Relaxed crystal structures

RbCaSb (P4/nmm), relaxed in r2SCAN:
{"group": "P4/nmm", "origin": 2, "cell": {"a": 5.39, "c": 8.496}, "sites": [["Ca", "2a", 0.75, 0.25, 0], ["Sb", "2c", 0.25, 0.25, 0.195], ["Rb", "2c", 0.25, 0.25, 0.6349]]}

KCaSb (P4/nmm), relaxed in r2SCAN:
{"group": "P4/nmm", "origin": 2, "cell": {"a": 5.326, "c": 8.266}, "sites": [["Ca", "2a", 0.75, 0.25, 0], ["Sb", "2c", 0.25, 0.25, 0.2039], ["K", "2c", 0.25, 0.25, 0.6328]]}

CsCaSb (P4/nmm), relaxed in r2SCAN:
{"group": "P4/nmm", "origin": 2, "cell": {"a": 5.449, "c": 8.821}, "sites": [["Ca", "2a", 0.75, 0.25, 0], ["Sb", "2c", 0.25, 0.25, 0.1848], ["Cs", "2c", 0.25, 0.25, 0.6345]]}
